Relaxed structures: Pnma LaGaO3(100) on Fd-3m Ge(110)

1 cell of LaGaO3(100) on 2 of Ge(110), with [001] along [001]; the film is strained by +3.0% and +2.7% in the plane and −1.9% along its normal. The learned potential PET-MAD placed the film on the substrate, for up to three pairs of terminations. DFT then relaxed up to 6 Å on each side of the interface, with the rest of the substrate held and the rest of the film rigid, and the same atoms of each slab alone.

The interface (14 Ga, 44 Ge, 4 H, 14 La and 42 O atoms), relaxed in r2SCAN+rVV10:
118
Lattice="0 5.658 0 -8.0016 0 0 0 0 56" pbc="T T F"
H -6 5.136 7.449
H -1.999 5.136 7.449
H -7.991 1.942 7.452
H -3.99 1.942 7.452
Ge -7.998 2.852 8.694
Ge -3.997 2.852 8.694
Ge -5.997 4.229 8.694
Ge -1.997 4.229 8.694
Ge -5.998 0.001 10.666
Ge -1.997 0.001 10.666
Ge -7.998 1.418 10.665
Ge -3.997 1.418 10.665
Ge -8 2.829 12.668
Ge -3.999 2.829 12.668
Ge -5.999 4.246 12.668
Ge -1.998 4.246 12.668
Ge -6.001 0 14.668
Ge -2 0 14.668
Ge -4.001 1.415 14.668
Ge 0 1.415 14.668
Ge -4.001 2.829 16.669
Ge 0 2.829 16.669
Ge -6.001 4.244 16.669
Ge -2 4.244 16.669
Ge -6.001 0 18.669
Ge -2 0 18.669
Ge -4.001 1.415 18.669
Ge 0 1.415 18.669
Ge -4.001 2.829 20.67
Ge 0 2.829 20.67
Ge -6.001 4.244 20.67
Ge -2 4.244 20.67
Ge -6.001 0 22.67
Ge -2 0 22.67
Ge -4.001 1.415 22.67
Ge 0 1.415 22.67
Ge -4.001 2.817 24.678
Ge 0 2.841 24.657
Ge -5.992 4.243 24.677
Ge -2.01 4.243 24.677
Ge 0 1.433 26.644
Ge -6.003 0.026 26.669
Ge -1.999 0.026 26.669
Ge -4.001 1.448 26.712
Ge -6.049 4.105 28.553
Ge -1.953 4.105 28.553
Ge 0 2.59 28.788
Ge -4.001 2.706 28.835
O -1.882 5.053 30.25
O -6.125 5.053 30.25
La -4.003 0.602 31.25
La -0.004 0.772 31.426
Ga -6.059 3.657 31.546
Ga -1.951 3.657 31.545
O -0.004 3.306 31.74
O -4.004 3.93 31.727
O -5.806 1.907 32.317
O -2.201 1.907 32.317
O -6.23 4.906 32.998
O -1.781 4.907 32.997
O -4.006 0.575 34.127
Ga -6.015 0.879 34.057
Ga -1.993 0.878 34.061
O -0.001 1.22 34.067
La -4.004 3.764 34.076
La -0.006 3.717 34.216
O -5.754 2.481 35.216
O -2.259 2.48 35.21
O -6.241 5.313 35.627
O -1.758 5.317 35.624
La -4.009 0.903 36.678
O -0.017 3.315 36.727
Ga -6.004 3.707 36.773
Ga -2.002 3.705 36.774
O -3.99 4.093 36.817
La -7.999 0.852 36.869
O -5.712 2.137 37.963
O -2.3 2.124 37.965
O -6.304 4.953 38.272
O -1.711 4.968 38.273
O -7.991 1.264 39.419
La -3.997 3.679 39.371
O -4.017 0.486 39.507
Ga -6.003 0.877 39.464
Ga -2.003 0.877 39.465
La -0.009 3.734 39.561
O -2.296 2.442 40.658
O -5.701 2.457 40.66
O -6.296 5.273 40.964
O -1.702 5.285 40.962
La -4.009 0.903 42.062
O -0.017 3.315 42.111
Ga -6.004 3.707 42.157
Ga -2.002 3.705 42.158
O -3.99 4.093 42.201
La -7.999 0.852 42.253
O -5.712 2.137 43.347
O -2.3 2.124 43.349
O -6.296 4.986 43.676
O -1.705 4.982 43.681
La -4 3.714 44.703
O -4.007 0.486 44.888
Ga -5.989 0.879 44.884
Ga -2.019 0.877 44.881
O 0 1.241 44.901
La -0.003 3.797 45.005
O -5.686 2.5 45.912
O -2.315 2.497 45.913
O -6.258 5.303 46.529
O -1.749 5.304 46.525
O -0.007 3.448 47.393
La -4.003 0.97 47.502
Ga -5.897 3.577 47.468
Ga -2.106 3.575 47.469
O -4.002 4.158 47.571
La -0.004 1.124 47.684
O -5.898 2.01 48.517
O -2.11 2.007 48.52

The strained slab of Pnma LaGaO3(100) alone (14 Ga, 14 La and 42 O atoms), relaxed in r2SCAN+rVV10:
70
Lattice="0 5.658 0 -8.0016 0 0 0 0 32" pbc="T T F"
O -6.113 5.436 6.967
O -1.895 5.435 6.965
La -4.003 0.684 7.782
O -0.003 3.309 7.915
La -0.004 0.833 7.967
Ga -6.099 3.87 8.004
Ga -1.91 3.869 8.003
O -4.004 3.99 8.06
O -5.76 2.135 8.918
O -2.246 2.135 8.916
O -6.299 4.933 9.576
O -1.712 4.934 9.574
La -4.004 3.671 10.469
O -4.006 0.556 10.552
Ga -6.015 0.909 10.586
Ga -1.993 0.908 10.591
O -0.001 1.287 10.564
La -0.006 3.715 10.755
O -2.288 2.482 11.748
O -5.725 2.484 11.753
O -6.26 5.349 12.159
O -1.738 5.351 12.155
La -4.008 0.926 13.198
O -0.016 3.338 13.247
Ga -6.003 3.73 13.293
Ga -2.001 3.729 13.294
O -3.989 4.116 13.337
La -7.998 0.876 13.389
O -2.3 2.147 14.486
O -5.711 2.16 14.483
O -6.304 4.976 14.792
O -1.711 4.991 14.793
O -7.991 1.287 15.94
La -3.996 3.702 15.891
O -4.017 0.51 16.027
Ga -6.002 0.9 15.985
Ga -2.003 0.9 15.985
La -0.008 3.757 16.081
O -5.701 2.48 17.18
O -2.295 2.465 17.178
O -6.295 5.296 17.485
O -1.702 5.308 17.482
La -4.008 0.926 18.582
O -0.016 3.338 18.631
Ga -6.003 3.73 18.677
Ga -2.001 3.729 18.678
O -3.989 4.116 18.721
La -7.998 0.876 18.773
O -2.3 2.147 19.87
O -5.711 2.16 19.867
O -6.295 5.009 20.196
O -1.705 5.005 20.201
La -3.999 3.737 21.224
O -4.006 0.509 21.408
Ga -5.988 0.903 21.404
Ga -2.018 0.901 21.401
O -8.001 1.264 21.421
La -0.003 3.82 21.525
O -5.686 2.523 22.432
O -2.314 2.52 22.433
O -6.257 5.326 23.049
O -1.748 5.328 23.046
O -0.006 3.471 23.913
La -4.003 0.993 24.022
Ga -5.896 3.6 23.989
Ga -2.105 3.598 23.989
O -4.002 4.181 24.091
La -0.003 1.147 24.204
O -5.897 2.034 25.037
O -2.11 2.03 25.04

The interface (14 Ga, 44 Ge, 4 H, 14 La and 42 O atoms), relaxed in r2SCAN+rVV10:
118
Lattice="0 5.658 0 -8.0016 0 0 0 0 56" pbc="T T F"
H -7.991 1.942 7.469
H -3.99 1.942 7.469
H -6 5.136 7.466
H -1.999 5.136 7.466
Ge -7.998 2.852 8.711
Ge -3.997 2.852 8.711
Ge -5.997 4.229 8.711
Ge -1.997 4.229 8.711
Ge -5.998 0.001 10.683
Ge -1.997 0.001 10.683
Ge -7.998 1.418 10.682
Ge -3.997 1.418 10.682
Ge -8 2.829 12.685
Ge -3.999 2.829 12.685
Ge -5.999 4.246 12.685
Ge -1.998 4.246 12.685
Ge -6.001 0 14.686
Ge -2 0 14.686
Ge -4.001 1.415 14.686
Ge 0 1.415 14.686
Ge -4.001 2.829 16.686
Ge 0 2.829 16.686
Ge -6.001 4.244 16.686
Ge -2 4.244 16.686
Ge -6.001 0 18.686
Ge -2 0 18.686
Ge -4.001 1.415 18.686
Ge 0 1.415 18.686
Ge -4.001 2.829 20.687
Ge 0 2.829 20.687
Ge -6.001 4.244 20.687
Ge -2 4.244 20.687
Ge -6.001 0 22.687
Ge -2 0 22.687
Ge -4.001 1.415 22.687
Ge 0 1.415 22.687
Ge -8 2.814 24.692
Ge -4.012 2.856 24.659
Ge -1.988 4.235 24.667
Ge -6.024 4.262 24.736
Ge -1.984 0.01 26.641
Ge -3.993 1.369 26.586
Ge -0.009 1.475 26.738
Ge -6.025 0.043 26.755
Ge -4.169 2.815 28.505
Ge -1.98 4.19 28.584
Ge -0.029 2.757 28.821
Ge -6.035 4.282 28.793
O -4.732 1.775 29.939
O -1.694 5.322 30.037
La -6.924 1.185 31.244
Ga -5.069 4.079 31.243
La -3.03 1.256 31.387
Ga -1.24 4.15 31.473
O -3.194 3.664 31.594
O -7.392 4.604 31.621
O -0.894 2.408 32.321
O -4.926 5.624 32.514
O -5.563 2.739 32.552
O -1.585 5.379 32.919
La -7.199 4.138 33.926
O -7.193 0.954 34.022
Ga -1.195 1.312 33.986
Ga -5.187 1.355 33.971
O -3.223 1.71 33.995
La -3.279 4.149 34.08
O -0.951 2.926 35.122
O -5.51 2.831 35.224
O -4.935 5.634 35.376
O -1.464 0.116 35.542
La -7.226 1.338 36.573
O -3.234 3.75 36.621
Ga -5.219 4.14 36.668
Ga -1.219 4.141 36.668
O -7.207 4.527 36.712
La -3.214 1.287 36.764
O -5.517 2.559 37.86
O -0.927 2.571 37.858
O -4.929 5.402 38.168
O -1.52 5.387 38.166
O -3.207 1.698 39.314
La -7.214 4.113 39.265
O -7.234 0.921 39.401
Ga -5.22 1.312 39.36
Ga -1.218 1.311 39.359
La -3.226 4.168 39.456
O -5.513 2.877 40.552
O -0.917 2.891 40.554
O -1.511 0.049 40.859
O -4.919 0.061 40.856
La -7.226 1.338 41.957
O -3.234 3.75 42.005
La -3.214 1.287 42.148
Ga -5.219 4.14 42.052
Ga -1.219 4.141 42.052
O -7.207 4.527 42.096
O -5.517 2.559 43.244
O -0.927 2.571 43.242
O -4.892 5.456 43.445
O -1.588 5.4 43.608
Ga -5.267 1.258 44.736
Ga -1.22 1.354 44.693
La -7.099 4.076 44.711
O -7.346 0.834 44.785
O -3.188 1.653 44.834
La -3.238 4.185 44.908
O -0.965 2.929 45.844
O -5.023 5.425 45.925
O -5.622 2.557 46.052
O -1.523 5.616 46.723
La -7.293 1.359 47.398
La -3.316 1.516 47.53
Ga -1.034 3.976 47.464
O -7.14 4.393 47.488
O -3.626 3.797 47.585
Ga -5.269 4.63 47.608
O -5.255 0.622 48.503
O -1.168 2.458 48.464

The strained slab of Pnma LaGaO3(100) alone (14 Ga, 14 La and 42 O atoms), relaxed in r2SCAN+rVV10:
70
Lattice="0 5.658 0 -8.0016 0 0 0 0 32" pbc="T T F"
O -1.278 0.194 6.925
O -5.218 2.103 6.888
La -7.135 1.159 7.84
Ga -5.192 3.746 7.8
O -6.901 4.488 7.835
La -3.158 1.316 7.929
O -3.298 3.937 7.884
Ga -1.379 4.334 7.931
O -0.972 2.655 8.671
O -4.86 0.138 9.208
O -5.38 2.954 9.483
O -1.457 5.359 9.559
O -7.263 1.019 10.511
La -7.19 4.168 10.509
Ga -5.179 1.397 10.597
O -3.118 1.782 10.588
La -3.334 4.215 10.632
Ga -1.226 1.32 10.653
O -0.884 2.951 11.725
O -5.561 2.781 11.944
O -4.96 5.646 11.988
O -1.481 0.145 12.187
La -7.238 1.368 13.202
O -3.245 3.78 13.251
Ga -5.231 4.17 13.298
Ga -1.231 4.172 13.297
O -7.219 4.558 13.341
La -3.226 1.317 13.393
O -5.529 2.589 14.49
O -0.939 2.602 14.487
O -4.94 5.432 14.797
O -1.532 5.418 14.796
O -3.218 1.729 15.944
La -7.226 4.144 15.895
O -7.246 0.951 16.031
Ga -5.232 1.342 15.989
Ga -1.23 1.341 15.989
La -3.237 4.199 16.085
O -5.525 2.907 17.182
O -0.928 2.921 17.184
O -4.931 0.092 17.486
O -1.523 0.08 17.489
La -7.238 1.368 18.586
O -3.245 3.78 18.635
Ga -5.231 4.17 18.682
Ga -1.231 4.172 18.681
O -7.219 4.558 18.726
La -3.226 1.317 18.777
O -5.529 2.589 19.874
O -0.939 2.602 19.871
O -4.903 5.486 20.075
O -1.6 5.43 20.237
Ga -1.232 1.385 21.323
La -7.111 4.106 21.341
O -7.358 0.864 21.415
Ga -5.279 1.288 21.366
O -3.2 1.684 21.464
La -3.25 4.216 21.538
O -0.976 2.959 22.474
O -5.035 5.456 22.554
O -5.634 2.588 22.681
O -1.534 5.646 23.352
La -7.305 1.389 24.028
Ga -1.046 4.006 24.094
O -7.151 4.423 24.118
La -3.328 1.546 24.16
O -3.638 3.827 24.214
Ga -5.28 4.66 24.237
O -5.266 0.652 25.133
O -1.179 2.489 25.094
